Relaxed structures from a DFT study of interstitial H in amorphous Ga-Zn oxide (Ga:Zn = 2:1)

They can include metastable forms and reference structures, such as a clean host or a free molecule. Learned potentials proposed many of the starting structures, and made any amorphous part.

A periodic cell (Ga48HO96Zn24, charge -1), relaxed in HSE06:
169
Lattice="12.7882 0 0 0 12.7882 0 0 0 12.7882" pbc="T T T"
O 12.4 1.5 0.129
O 8.856 6.381 0.136
Ga 2.314 7.693 0.095
O 8.514 10.566 0.101
O 5.972 5.71 0.272
Zn 5.055 9.162 0.412
O 4.048 0.627 0.473
Ga 4.929 2.243 0.505
O 0.982 6.442 0.593
Zn 7.129 7.212 0.575
O 6.758 2.126 0.741
O 11.156 11.888 0.711
Ga 0.036 12.69 0.958
Ga 11.806 3.105 1.086
O 3.913 7.684 1.122
Zn 1.959 4.698 1.189
O 1.485 9.051 1.193
O 10.95 9.003 1.262
O 5.765 10.729 1.47
O 8.02 12.769 1.465
Zn 12.608 8.066 1.602
Ga 7.559 10.959 1.628
Ga 4.511 12.09 1.643
Zn 9.948 0.244 1.691
Ga 9.523 5.801 1.704
O 0.667 3.484 1.849
O 10.792 4.513 1.843
Zn 6.33 4.637 1.827
O 4.732 3.43 1.904
O 10.444 2.063 1.96
O 8.198 4.642 2.329
O 7.596 7.888 2.346
Ga 7.014 1.25 2.367
Zn 9.466 8.785 2.612
Zn 2.512 9.512 2.743
O 3.156 11.45 2.689
O 5.435 0.465 2.801
Ga 9.431 3.336 2.828
O 2.738 5.525 2.81
Ga 4.071 6.877 2.754
O 0.387 12.635 2.777
O 10.032 6.93 3.056
O 8.4 10.354 3.139
O 5.587 5.997 3.16
Ga 3.95 3.688 3.549
O 0.272 7.246 3.468
O 7.976 2.225 3.558
O 10.207 12.433 3.553
O 2.656 2.304 3.739
Zn 0.781 2.973 3.662
O 3.798 8.464 3.659
Ga 6.93 7.085 3.824
Ga 1.809 11.967 3.804
Ga 11.85 0.073 4.099
O 1.307 10.212 4.131
Ga 1.51 6.022 4.159
Ga 11.386 7.298 4.208
O 10.965 9.114 4.37
O 12.254 1.802 4.489
Ga 8.909 11.501 4.472
Zn 5.518 12.463 4.516
O 9.869 3.647 4.686
O 7.477 12.663 4.75
O 0.569 4.598 4.872
Ga 12.544 9.95 5.003
O 7.819 6.045 5.072
Ga 8.184 1.487 5.249
Ga 4.622 8.975 5.194
O 6.06 7.857 5.301
O 5.197 10.748 5.257
O 1.941 0.121 5.398
Ga 3.013 1.637 5.416
Ga 9.371 5.258 5.434
O 2.78 6.43 5.407
O 12.311 11.747 5.503
Ga 10.996 2.439 5.603
Zn 4.041 4.885 5.603
O 11.022 6.124 5.585
O 4.76 1.13 5.704
H 1.809 3.682 5.921
O 9.798 1.113 6.03
O 9.458 11.039 6.139
O 2.473 3.15 6.412
Ga 12.361 5.094 6.465
O 12.382 8.84 6.453
Zn 10.359 9.328 6.485
Zn 6.553 6.352 6.578
O 7.362 2.404 6.676
O 3.624 8.903 6.755
O 11.76 3.37 6.938
Ga 5.574 11.118 7.012
Ga 0.753 12.618 6.954
O 5.124 5.126 7.148
Zn 2.259 7.166 7.117
Ga 5.86 1.397 7.164
O 8.956 5.014 7.261
Ga 10.329 12.294 7.331
O 1.106 5.52 7.447
O 9.293 7.99 7.444
O 11.922 0.659 7.475
O 6.574 12.524 7.571
O 6.287 9.628 7.732
O 3.914 11.583 7.707
O 1.147 10.99 7.771
Ga 2.778 10.091 7.938
O 1.958 0.946 8.009
Ga 8.358 3.413 7.964
Ga 12.695 9.556 8.118
O 11.08 10.698 8.117
O 11.491 5.752 8.248
Ga 7.78 8.71 8.229
Zn 1.928 2.877 8.298
Ga 9.829 6.397 8.291
Zn 4.978 8.248 8.28
O 6.736 7.168 8.417
Ga 11.679 2.229 8.546
O 1.552 8.584 8.509
O 4.773 1.71 8.588
Ga 3.532 0.312 8.707
O 3.536 6.928 8.688
O 9.798 2.592 8.812
Ga 4.324 5.259 8.791
O 9.273 12.606 8.845
Ga 0.274 5.251 9.054
O 0.249 3.389 9.313
O 7.177 3.77 9.258
O 3.076 4.025 9.35
O 11.588 8.63 9.347
Zn 7.388 12 9.303
O 3.813 9.539 9.542
O 8.434 9.934 9.468
Ga 10.324 9.973 9.726
Zn 7.153 5.663 9.777
O 9.012 6.318 9.949
Ga 9.167 1.281 9.961
Ga 2.665 8.036 10.01
Zn 6.004 2.435 10.054
O 11.859 1.296 10.193
O 5.319 5.41 10.327
O 7.325 1.028 10.379
O 3.589 12.384 10.372
O 0.84 6.157 10.487
Ga 4.537 10.834 10.746
O 6.37 10.989 10.69
Zn 12.608 8.002 10.755
Ga 3.164 3.447 11.083
O 11.03 10.907 11.138
Ga 0.11 2.375 11.242
O 1.931 2.119 11.261
O 1.466 8.749 11.36
O 9.512 8.853 11.403
Ga 7.694 9.735 11.368
Zn 11.154 0.005 11.515
O 4.775 2.686 11.516
Ga 9.716 7.048 11.497
O 3.493 7.269 11.481
O 9.581 1.114 11.727
Zn 2.676 0.416 11.892
O 11.475 6.905 11.916
Ga 4.577 5.859 11.965
O 12.239 3.913 12.112
Ga 12.765 5.633 12.053
O 6.524 8.524 12.079
Zn 7.791 0.999 12.348
O 3.118 4.705 12.412
O 3.814 10.418 12.379
Zn 1.852 10.335 12.467
O 1.261 12.083 12.586
Ga 10.396 10.184 12.754

A periodic cell (Ga48O96Zn24), relaxed in r2SCAN:
168
Lattice="12.7882 0 0 0 12.7882 0 0 0 12.7882" pbc="T T T"
O 8.542 10.601 0.044
Ga 2.346 7.684 0.071
O 12.401 1.539 0.166
O 5.995 5.587 0.237
O 8.829 6.553 0.235
O 4.074 0.556 0.394
Ga 4.932 2.16 0.44
Zn 5.078 9.152 0.377
O 0.963 6.474 0.56
Zn 7.029 7.162 0.616
O 11.161 11.922 0.649
O 6.8 2.196 0.747
Ga 0.057 12.706 0.934
O 4.003 7.584 1.007
Zn 1.853 4.711 1.141
Ga 11.826 3.146 1.15
O 1.584 9.046 1.191
O 11.089 9.084 1.156
O 8.032 0.011 1.431
O 5.807 10.693 1.439
Zn 6.563 4.268 1.469
Zn 12.679 8.068 1.51
Zn 9.975 0.316 1.61
Ga 7.589 10.983 1.566
Ga 4.529 12.03 1.579
Ga 9.556 5.894 1.747
O 4.786 3.399 1.776
O 10.398 2.145 1.936
O 0.686 3.464 1.93
O 10.824 4.616 1.95
Ga 7.021 1.234 2.393
O 8.191 4.741 2.368
O 6.425 7.494 2.457
O 5.428 0.441 2.74
O 2.713 5.566 2.725
Ga 4.478 7 2.656
Zn 9.883 9.147 2.65
O 3.19 11.441 2.671
O 0.437 12.628 2.744
Zn 2.558 9.506 2.766
Ga 9.434 3.403 2.881
O 9.815 7.167 3.051
O 8.417 10.303 3.072
Ga 3.915 4.143 3.175
O 0.168 7.312 3.358
O 7.95 2.297 3.54
O 10.259 12.392 3.453
O 5.172 5.472 3.566
O 3.854 8.44 3.624
Zn 0.86 3.118 3.802
Ga 1.865 11.993 3.806
O 2.882 2.832 3.906
Ga 11.883 0.11 4.038
Ga 1.458 6.14 4.026
Ga 6.727 6.589 3.989
Ga 11.299 7.312 4.162
O 1.401 10.229 4.181
O 11.026 9.189 4.319
O 12.29 1.847 4.436
Ga 8.926 11.519 4.405
Zn 5.521 12.415 4.457
O 7.506 12.702 4.611
O 9.868 3.618 4.736
O 0.428 4.786 4.759
Ga 12.608 9.985 5.011
Ga 8.201 1.521 5.218
O 7.662 5.679 5.217
Ga 4.667 8.914 5.183
O 5.298 10.684 5.21
O 2.01 0.29 5.307
Ga 3.155 1.79 5.43
O 2.631 6.535 5.366
O 5.967 7.634 5.372
Ga 9.357 5.203 5.546
O 12.367 11.802 5.458
O 4.878 1.136 5.62
Ga 11.055 2.418 5.625
O 10.946 6.171 5.555
O 9.826 1.077 5.965
O 9.459 11.046 6.076
Zn 3.041 4.884 6.269
Ga 12.387 5.143 6.424
O 12.381 8.832 6.419
O 2.586 3.083 6.55
Zn 10.354 9.349 6.482
O 7.414 2.406 6.683
Zn 6.291 6.158 6.669
O 3.6 8.928 6.717
O 11.777 3.42 6.935
Ga 0.789 12.681 6.896
Ga 5.62 11.102 6.971
Ga 5.902 1.384 7.137
Zn 2.185 7.365 7.065
O 4.828 5.016 7.16
Ga 10.33 12.329 7.272
O 11.933 0.713 7.422
O 9.059 5.002 7.367
O 1.219 5.509 7.393
O 9.307 7.971 7.414
O 6.637 12.503 7.524
O 3.953 11.609 7.635
O 6.267 9.574 7.691
O 1.154 11.005 7.652
Ga 2.792 10.149 7.902
Ga 8.389 3.405 7.998
O 11.083 10.719 8.046
O 1.916 0.878 8.101
Ga 12.688 9.591 8.08
O 11.618 5.85 8.183
Ga 7.76 8.641 8.178
Zn 1.945 2.81 8.32
Ga 9.92 6.428 8.327
Zn 4.949 8.235 8.268
O 6.698 7.107 8.412
Ga 11.712 2.251 8.546
O 1.524 8.638 8.495
O 4.806 1.697 8.559
Ga 3.558 0.311 8.678
O 3.487 6.96 8.663
O 9.828 2.573 8.823
O 9.289 12.587 8.82
Ga 4.251 5.273 8.871
Ga 0.382 5.247 9.015
O 0.256 3.406 9.338
O 7.171 3.773 9.258
O 11.556 8.633 9.292
Zn 7.403 11.972 9.276
O 2.964 4.073 9.42
O 8.412 9.914 9.399
O 3.796 9.565 9.518
Ga 10.299 9.994 9.653
Zn 7.149 5.663 9.775
Ga 9.185 1.251 9.956
Zn 6.008 2.421 10.021
O 9.03 6.322 9.965
Ga 2.63 8.06 9.99
O 11.892 1.302 10.192
O 3.618 12.382 10.344
O 7.333 1.01 10.378
O 5.311 5.415 10.351
O 0.841 6.213 10.454
Zn 12.573 8.05 10.727
Ga 4.546 10.832 10.735
O 6.382 10.972 10.674
O 11.056 10.931 11.044
Ga 3.144 3.445 11.121
O 1.921 2.113 11.311
Ga 0.103 2.396 11.272
Ga 7.702 9.722 11.333
O 3.484 7.268 11.43
O 1.443 8.767 11.353
O 9.527 8.89 11.36
Zn 11.19 0.011 11.475
O 4.775 2.673 11.478
Ga 9.684 7.086 11.515
O 9.605 1.113 11.73
Zn 2.663 0.393 11.833
O 11.45 6.929 11.906
Ga 12.753 5.667 11.999
Ga 4.554 5.862 11.992
O 6.565 8.494 12.086
O 12.25 3.945 12.165
Zn 7.809 1.003 12.337
O 3.088 4.719 12.438
O 3.833 10.429 12.387
Zn 1.864 10.337 12.465
O 1.246 12.077 12.531
Ga 10.425 10.229 12.658
